Relaxed structures: P63/mmc Mg(0001) on I-42d AgInS2(101)

18 cells of Mg(0001) on 4 of AgInS2(101), with [1-100] along [1-3-1]; the film is strained by −0.2% and −3.0% in the plane and +0.9% along its normal. The learned potential PET-MAD placed the film on the substrate, for up to three pairs of terminations. DFT then relaxed up to 6 Å on each side of the interface, with the rest of the substrate held and the rest of the film rigid, and the same atoms of each slab alone.

The interface (Ag40In40Mg90S80), relaxed in r2SCAN+rVV10:
250
Lattice="8.8153 6.3365 0 -5.8769 12.673 0 0 0 50.4" pbc="T T F"
S -1.082 7.356 6.628
S 4.795 7.356 6.628
S -4.02 13.693 6.628
S 1.857 13.693 6.628
Ag 3.044 5.902 7.243
Ag 0.106 12.238 7.243
Ag 5.983 12.238 7.243
Ag 3.044 18.575 7.243
Ag 0.291 2.361 7.981
Ag -2.648 8.698 7.981
Ag 3.229 8.698 7.981
Ag 0.291 15.034 7.981
S 1.327 4.72 8.36
S -1.611 11.057 8.36
S 4.266 11.057 8.36
S 1.327 17.393 8.36
In -0.085 6.768 8.767
In 5.792 6.768 8.767
In -3.024 13.104 8.767
In 2.853 13.104 8.767
S 1.353 8.65 9.57
S 7.23 8.65 9.57
S -1.586 14.987 9.57
S 4.291 14.987 9.57
In 2.939 4.29 10.216
In 0.001 10.626 10.216
In 5.878 10.626 10.216
In 2.939 16.963 10.216
S -1.449 6.169 10.78
S 4.428 6.169 10.78
S -4.387 12.505 10.78
S 1.489 12.505 10.78
Ag 0 1.772 11.496
Ag -2.938 8.108 11.496
Ag 2.938 8.108 11.496
Ag 0 14.445 11.496
S 1.529 3.696 12.147
S -1.409 10.033 12.147
S 4.468 10.033 12.147
S 1.529 16.369 12.147
Ag 0 5.621 12.798
Ag 5.877 5.621 12.798
Ag -2.938 11.958 12.798
Ag 2.938 11.958 12.798
S 1.469 7.574 13.502
S 7.346 7.574 13.502
S -1.469 13.911 13.502
S 4.408 13.911 13.502
In 2.938 3.134 14.1
In 0 9.471 14.1
In 5.877 9.471 14.1
In 2.938 15.807 14.1
S -1.529 5.059 14.751
S 4.348 5.059 14.751
S -4.468 11.396 14.751
S 1.409 11.396 14.751
In 0 0.647 15.402
In -2.938 6.984 15.402
In 2.938 6.984 15.402
In 0 13.32 15.402
S 1.469 2.544 15.999
S -1.469 8.881 15.999
S 4.408 8.881 15.999
S 1.469 15.217 15.999
Ag 0 4.497 16.703
Ag 5.877 4.497 16.703
Ag -2.938 10.834 16.703
Ag 2.938 10.834 16.703
S 1.529 6.422 17.354
S 7.406 6.422 17.354
S -1.409 12.758 17.354
S 4.468 12.758 17.354
Ag 0 8.347 18.005
Ag 5.877 8.347 18.005
Ag -2.938 14.683 18.005
Ag 2.938 14.683 18.005
S -1.469 3.963 18.709
S 4.408 3.963 18.709
S -4.408 10.299 18.709
S 1.469 10.299 18.709
In 2.938 5.86 19.307
In 0 12.196 19.307
In 5.877 12.196 19.307
In 2.938 18.533 19.307
S 1.409 1.448 19.957
S -1.529 7.785 19.957
S 4.348 7.785 19.957
S 1.409 14.121 19.957
In 0 3.373 20.608
In -2.938 9.709 20.608
In 2.938 9.709 20.608
In 0 16.046 20.608
S 1.469 5.27 21.206
S -1.469 11.606 21.206
S 4.408 11.606 21.206
S 1.469 17.943 21.206
Ag 0 7.222 21.91
Ag 5.877 7.222 21.91
Ag -2.938 13.559 21.91
Ag 2.938 13.559 21.91
S 1.529 9.147 22.561
S 7.406 9.147 22.561
S -1.409 15.484 22.561
S 4.468 15.484 22.561
Ag 2.938 4.735 23.212
Ag 0 11.072 23.212
Ag 5.877 11.072 23.212
Ag 2.938 17.408 23.212
S -1.469 6.688 23.916
S 4.408 6.688 23.916
S -4.408 13.025 23.916
S 1.469 13.025 23.916
In 0 2.248 24.513
In -2.938 8.585 24.513
In 2.938 8.585 24.513
In 0 14.921 24.513
S 1.409 4.173 25.164
S -1.529 10.51 25.164
S 4.348 10.51 25.164
S 1.409 16.846 25.164
In 0 6.098 25.815
In 5.877 6.098 25.815
In -2.938 12.435 25.815
In 2.938 12.435 25.815
S 1.538 7.929 26.448
S 7.428 7.909 26.445
S 4.484 14.254 26.436
S -1.354 14.221 26.453
Ag 3.18 3.6 26.898
Ag 0.192 9.986 26.947
Ag 6.098 9.972 26.923
Ag 3.128 16.29 26.939
S 4.393 5.622 27.733
S -1.448 5.643 27.77
S -4.366 11.921 27.769
S 1.567 11.908 27.818
Ag -3.033 7.556 28.633
Ag 0.023 13.832 28.626
Ag -0.147 1.045 28.676
Ag 2.84 7.511 28.654
S 1.523 2.966 28.765
S -1.38 9.442 28.922
S 4.556 9.367 28.895
S 1.556 15.821 28.911
In 0.158 4.862 29.446
In 5.809 4.853 29.596
In 3.139 11.232 29.611
In -2.882 11.255 29.624
S -1.611 13.218 30.422
S 7.126 6.743 30.515
S 1.332 6.764 30.521
S 4.193 13.308 30.456
In 2.253 2.12 31
In 1.908 14.57 31.049
In -0.639 8.508 31.105
In 5.464 8.674 31.114
S -1.109 4 31.456
S 4.315 4.037 31.47
S 1.867 10.132 31.531
S -4.338 10.826 31.651
Mg 0.809 5.333 32.918
Mg 2.17 8.037 32.934
Mg 7.121 6.072 33.023
Mg -1.345 13.044 32.999
Mg 4.715 13.637 32.999
Mg -0.355 2.483 33.305
Mg 3.981 5.681 33.33
Mg -4.47 12.74 33.307
Mg -0.054 15.891 33.313
Mg -2.679 10.17 33.375
Mg 0.313 10.601 33.445
Mg 3.434 10.878 33.405
Mg 6.472 11.261 33.417
Mg 2.972 16.212 33.49
Mg 1.651 13.396 33.626
Mg 2.669 2.927 33.693
Mg -1.03 7.676 33.717
Mg 5.172 8.383 33.814
Mg 2.217 6.332 35.75
Mg 8.451 7.023 35.84
Mg 0.92 3.52 35.992
Mg -0.857 5.919 36.037
Mg -2.714 8.447 36.004
Mg 0.457 8.808 36.02
Mg 3.481 9.133 36.044
Mg -4.445 10.928 36.047
Mg -1.36 11.276 35.951
Mg 4.843 11.964 35.955
Mg -3.133 13.698 35.979
Mg -0.082 14.108 35.954
Mg 3.084 14.439 36.013
Mg 1.277 16.89 35.954
Mg 4.063 3.905 36.086
Mg 5.36 6.613 36.072
Mg 6.676 9.497 36.066
Mg 1.746 11.609 36.052
Mg -0.508 2.494 38.608
Mg 2.594 2.846 38.608
Mg 0.798 5.31 38.608
Mg 3.9 5.662 38.608
Mg 7.001 6.014 38.608
Mg -0.998 7.774 38.608
Mg 2.104 8.127 38.608
Mg 5.206 8.479 38.608
Mg -2.793 10.239 38.608
Mg 0.308 10.591 38.608
Mg 3.41 10.943 38.608
Mg 6.511 11.295 38.608
Mg -4.589 12.703 38.608
Mg -1.488 13.055 38.608
Mg 1.614 13.407 38.608
Mg 4.716 13.759 38.608
Mg -0.182 15.871 38.608
Mg 2.92 16.223 38.608
Mg 0.939 3.519 41.222
Mg 4.041 3.871 41.222
Mg -0.857 5.984 41.222
Mg 2.245 6.336 41.222
Mg 5.347 6.688 41.222
Mg 8.448 7.04 41.222
Mg -2.652 8.448 41.222
Mg 0.449 8.8 41.222
Mg 3.551 9.152 41.222
Mg 6.653 9.504 41.222
Mg -4.448 10.912 41.222
Mg -1.346 11.264 41.222
Mg 1.755 11.616 41.222
Mg 4.857 11.968 41.222
Mg -3.142 13.728 41.222
Mg -0.041 14.08 41.222
Mg 3.061 14.432 41.222
Mg 1.265 16.896 41.222
Mg -0.508 2.494 43.857
Mg 2.594 2.847 43.857
Mg 0.798 5.311 43.857
Mg 3.9 5.663 43.857
Mg 7.001 6.015 43.857
Mg -0.998 7.775 43.857
Mg 2.104 8.127 43.857
Mg 5.206 8.479 43.857
Mg -2.794 10.239 43.857
Mg 0.308 10.591 43.857
Mg 3.41 10.943 43.857
Mg 6.511 11.295 43.857
Mg -4.589 12.703 43.857
Mg -1.488 13.055 43.857
Mg 1.614 13.407 43.857
Mg 4.716 13.759 43.857
Mg -0.182 15.871 43.857
Mg 2.92 16.224 43.857

The strained slab of P63/mmc Mg(0001) alone (Mg90), relaxed in r2SCAN+rVV10:
90
Lattice="8.8153 6.3365 0 -5.8769 12.673 0 0 0 24" pbc="T T F"
Mg -0.502 2.486 6.756
Mg 2.599 2.838 6.754
Mg 0.803 5.302 6.753
Mg 3.906 5.655 6.755
Mg 7.009 6.005 6.755
Mg -0.991 7.766 6.753
Mg 2.11 8.117 6.752
Mg 5.211 8.471 6.756
Mg -2.788 10.229 6.755
Mg 0.315 10.583 6.769
Mg 3.416 10.936 6.755
Mg 6.518 11.286 6.754
Mg -4.582 12.695 6.755
Mg -1.481 13.05 6.753
Mg 1.621 13.399 6.756
Mg 4.723 13.752 6.756
Mg -0.173 15.864 6.756
Mg 2.927 16.215 6.753
Mg 0.942 3.505 9.39
Mg 4.043 3.856 9.389
Mg -0.853 5.969 9.389
Mg 2.247 6.32 9.389
Mg 5.349 6.672 9.389
Mg 8.451 7.025 9.389
Mg -2.649 8.432 9.39
Mg 0.452 8.787 9.39
Mg 3.554 9.138 9.389
Mg 6.656 9.489 9.39
Mg -4.445 10.895 9.39
Mg -1.344 11.248 9.386
Mg 1.759 11.602 9.394
Mg 4.861 11.953 9.39
Mg -3.141 13.712 9.391
Mg -0.038 14.064 9.389
Mg 3.064 14.416 9.389
Mg 1.27 16.88 9.391
Mg -0.498 2.484 11.998
Mg 2.604 2.836 11.998
Mg -2.294 4.948 11.998
Mg 0.808 5.301 11.998
Mg 3.91 5.653 11.998
Mg 7.011 6.005 11.998
Mg -0.988 7.765 11.998
Mg 2.114 8.117 11.998
Mg 5.216 8.469 11.998
Mg -2.783 10.229 11.998
Mg 0.318 10.581 11.998
Mg 3.42 10.933 11.998
Mg -4.579 12.693 11.998
Mg -1.478 13.045 11.998
Mg 1.624 13.397 11.998
Mg 4.726 13.749 11.998
Mg -0.172 15.861 11.998
Mg 2.93 16.213 11.998
Mg 0.949 3.51 14.613
Mg 4.051 3.862 14.613
Mg -0.847 5.974 14.613
Mg 2.255 6.326 14.613
Mg 5.357 6.678 14.613
Mg 8.458 7.03 14.613
Mg -2.643 8.438 14.613
Mg 0.459 8.79 14.613
Mg 3.561 9.142 14.613
Mg 6.663 9.494 14.613
Mg -4.438 10.902 14.613
Mg -1.336 11.254 14.613
Mg 1.765 11.606 14.613
Mg 4.867 11.958 14.613
Mg -3.132 13.718 14.613
Mg -0.03 14.07 14.613
Mg 3.071 14.422 14.613
Mg 1.276 16.887 14.613
Mg -0.498 2.485 17.248
Mg 2.603 2.837 17.248
Mg -2.294 4.949 17.248
Mg 0.808 5.301 17.248
Mg 3.91 5.653 17.248
Mg 7.011 6.005 17.248
Mg -0.988 7.765 17.248
Mg 2.114 8.117 17.248
Mg 5.216 8.469 17.248
Mg -2.784 10.229 17.248
Mg 0.318 10.581 17.248
Mg 3.42 10.933 17.248
Mg -4.579 12.694 17.248
Mg -1.478 13.046 17.248
Mg 1.624 13.398 17.248
Mg 4.726 13.75 17.248
Mg -0.172 15.862 17.248
Mg 2.93 16.214 17.248

The interface (Ag40In40Mg90S80), relaxed in r2SCAN+rVV10:
250
Lattice="8.8153 6.3365 0 -5.8769 12.673 0 0 0 50.4" pbc="T T F"
S 1.343 4.84 6.621
S -1.595 11.176 6.621
S 4.282 11.176 6.621
S 1.343 17.513 6.621
S 1.473 8.779 7.526
S 7.35 8.779 7.526
S -1.465 15.116 7.526
S 4.412 15.116 7.526
In 0.377 6.646 7.823
In 6.254 6.646 7.823
In -2.561 12.983 7.823
In 3.316 12.983 7.823
In 2.949 4.234 8.339
In 0.01 10.57 8.339
In 5.887 10.57 8.339
In 2.949 16.907 8.339
S -1.627 6.24 9.133
S 4.25 6.24 9.133
S -4.566 12.576 9.133
S 1.311 12.576 9.133
Ag -0.201 1.953 9.643
Ag -3.14 8.29 9.643
Ag 2.737 8.29 9.643
Ag -0.201 14.626 9.643
S 1.563 3.679 10.354
S -1.376 10.016 10.354
S 4.501 10.016 10.354
S 1.563 16.352 10.354
Ag 0.02 5.591 10.973
Ag 5.897 5.591 10.973
Ag -2.919 11.927 10.973
Ag 2.958 11.927 10.973
S 1.469 7.574 11.725
S 7.346 7.574 11.725
S -1.469 13.911 11.725
S 4.408 13.911 11.725
In 2.938 3.134 12.323
In 0 9.471 12.323
In 5.877 9.471 12.323
In 2.938 15.807 12.323
S -1.529 5.059 12.974
S 4.348 5.059 12.974
S -4.468 11.396 12.974
S 1.409 11.396 12.974
In 0 0.647 13.625
In -2.938 6.984 13.625
In 2.938 6.984 13.625
In 0 13.32 13.625
S 1.469 2.544 14.222
S -1.469 8.881 14.222
S 4.408 8.881 14.222
S 1.469 15.217 14.222
Ag 0 4.497 14.926
Ag 5.877 4.497 14.926
Ag -2.938 10.834 14.926
Ag 2.938 10.834 14.926
S 1.529 6.422 15.577
S 7.406 6.422 15.577
S -1.409 12.758 15.577
S 4.468 12.758 15.577
Ag 0 8.347 16.228
Ag 5.877 8.347 16.228
Ag -2.938 14.683 16.228
Ag 2.938 14.683 16.228
S -1.469 3.963 16.932
S 4.408 3.963 16.932
S -4.408 10.299 16.932
S 1.469 10.299 16.932
In 2.938 5.86 17.53
In 0 12.196 17.53
In 5.877 12.196 17.53
In 2.938 18.533 17.53
S 1.409 1.448 18.181
S -1.529 7.785 18.181
S 4.348 7.785 18.181
S 1.409 14.121 18.181
In 0 3.373 18.831
In -2.938 9.709 18.831
In 2.938 9.709 18.831
In 0 16.046 18.831
S 1.469 5.27 19.429
S -1.469 11.606 19.429
S 4.408 11.606 19.429
S 1.469 17.943 19.429
Ag 0 7.222 20.133
Ag 5.877 7.222 20.133
Ag -2.938 13.559 20.133
Ag 2.938 13.559 20.133
S 1.529 9.147 20.784
S 7.406 9.147 20.784
S -1.409 15.484 20.784
S 4.468 15.484 20.784
Ag 2.938 4.735 21.435
Ag 0 11.072 21.435
Ag 5.877 11.072 21.435
Ag 2.938 17.408 21.435
S -1.469 6.688 22.139
S 4.408 6.688 22.139
S -4.408 13.025 22.139
S 1.469 13.025 22.139
In 0 2.248 22.737
In -2.938 8.585 22.737
In 2.938 8.585 22.737
In 0 14.921 22.737
S 1.409 4.173 23.387
S -1.529 10.51 23.387
S 4.348 10.51 23.387
S 1.409 16.846 23.387
In 0 6.098 24.038
In 5.877 6.098 24.038
In -2.938 12.435 24.038
In 2.938 12.435 24.038
S 1.469 7.995 24.636
S 7.346 7.995 24.636
S -1.469 14.332 24.636
S 4.408 14.332 24.636
Ag 2.938 3.611 25.34
Ag 0 9.948 25.34
Ag 5.877 9.948 25.34
Ag 2.938 16.284 25.34
S -1.409 5.536 25.991
S 4.468 5.536 25.991
S -4.348 11.872 25.991
S 1.529 11.872 25.991
Ag -2.892 7.496 26.591
Ag -0.155 1.008 26.723
Ag 2.822 7.369 26.694
Ag -0.069 13.74 26.676
S 1.411 2.968 27.288
S 4.356 9.328 27.276
S 1.414 15.736 27.275
S -1.382 9.364 27.409
In -0.034 4.884 27.929
In -2.87 11.298 27.889
In 3.023 11.322 27.877
In 5.845 4.966 27.952
S 4.484 13.216 28.599
S 1.499 6.671 28.732
S -1.413 13.124 28.729
S 7.292 6.808 28.779
In 2.932 2.359 29.145
In 3.002 15.141 29.06
In 0.237 8.753 29.2
In 5.737 8.726 29.26
S -1.767 4.483 29.667
S -4.456 10.78 29.732
S 4.24 4.375 29.755
S 1.502 10.818 29.768
Ag 5.421 12.976 31.02
S 1.698 14.43 31.044
Ag 2.064 5.547 31.096
S 4.313 7.939 31.144
Ag -0.263 12.535 31.095
Ag 2.395 18.465 31.052
S 1.605 1.735 31.176
Ag -0.199 3.633 31.391
S -0.723 8.054 31.411
Ag -2.535 10.845 31.433
Ag 3.473 10.893 31.424
Ag 0.21 16.56 31.417
Mg 5.937 6.685 32.526
Mg 3.51 14.412 32.823
Mg -0.33 5.99 32.855
Mg -2.549 13.718 32.85
Mg -2.364 8.499 33.217
Mg 0.946 8.861 33.161
Mg 0.11 0.902 33.277
Mg 1.595 3.635 33.327
Mg 0.398 14.22 33.306
Mg 4.069 9.132 33.382
Mg 2.769 6.406 33.528
Mg -0.895 11.347 33.53
Mg 5.207 11.931 33.459
Mg 1.792 17.092 33.509
Mg 4.537 3.995 33.576
Mg 7.111 9.606 33.571
Mg -4.086 10.968 33.575
Mg 2.1 11.641 33.563
Mg 1.562 1.732 35.878
Mg -2.007 6.643 35.861
Mg 1.028 7.009 35.898
Mg 7.248 7.687 35.908
Mg -0.751 9.457 35.919
Mg -1.245 14.734 35.943
Mg 1.89 15.107 35.888
Mg -0.197 4.204 36.017
Mg 2.86 4.558 36.049
Mg 4.209 7.351 35.966
Mg -3.853 9.093 35.971
Mg 2.351 9.792 35.996
Mg 5.45 10.18 36.023
Mg -2.551 11.959 36.031
Mg 3.653 12.666 35.992
Mg 5.976 4.907 36.065
Mg 0.55 12.322 36.059
Mg 3.179 17.958 36.073
Mg 0.102 0.715 38.582
Mg 1.408 3.531 38.582
Mg 4.51 3.884 38.582
Mg -0.388 5.996 38.582
Mg 2.714 6.348 38.582
Mg 5.815 6.7 38.582
Mg -2.184 8.46 38.582
Mg 0.918 8.812 38.582
Mg 4.02 9.164 38.582
Mg 7.121 9.516 38.582
Mg -3.979 10.924 38.582
Mg -0.878 11.276 38.582
Mg 2.224 11.628 38.582
Mg 5.326 11.98 38.582
Mg -2.673 13.74 38.582
Mg 0.428 14.092 38.582
Mg 3.53 14.444 38.582
Mg 1.734 16.909 38.582
Mg 1.549 1.74 41.196
Mg -0.247 4.205 41.196
Mg 2.855 4.557 41.196
Mg 5.957 4.909 41.196
Mg -2.043 6.669 41.196
Mg 1.059 7.021 41.196
Mg 4.161 7.373 41.196
Mg 7.263 7.725 41.196
Mg -3.838 9.133 41.196
Mg -0.737 9.485 41.196
Mg 2.365 9.837 41.196
Mg 5.467 10.189 41.196
Mg -2.532 11.949 41.196
Mg 0.569 12.301 41.196
Mg 3.671 12.653 41.196
Mg -1.226 14.765 41.196
Mg 1.875 15.117 41.196
Mg 3.181 17.934 41.196
Mg 0.102 0.716 43.831
Mg 1.408 3.532 43.831
Mg 4.509 3.884 43.831
Mg -0.388 5.996 43.831
Mg 2.714 6.348 43.831
Mg 5.815 6.7 43.831
Mg -2.184 8.46 43.831
Mg 0.918 8.812 43.831
Mg 4.02 9.164 43.831
Mg 7.121 9.516 43.831
Mg -3.979 10.924 43.831
Mg -0.878 11.277 43.831
Mg 2.224 11.629 43.831
Mg 5.326 11.98 43.831
Mg -2.673 13.741 43.831
Mg 0.428 14.093 43.831
Mg 3.53 14.445 43.831
Mg 1.734 16.909 43.831
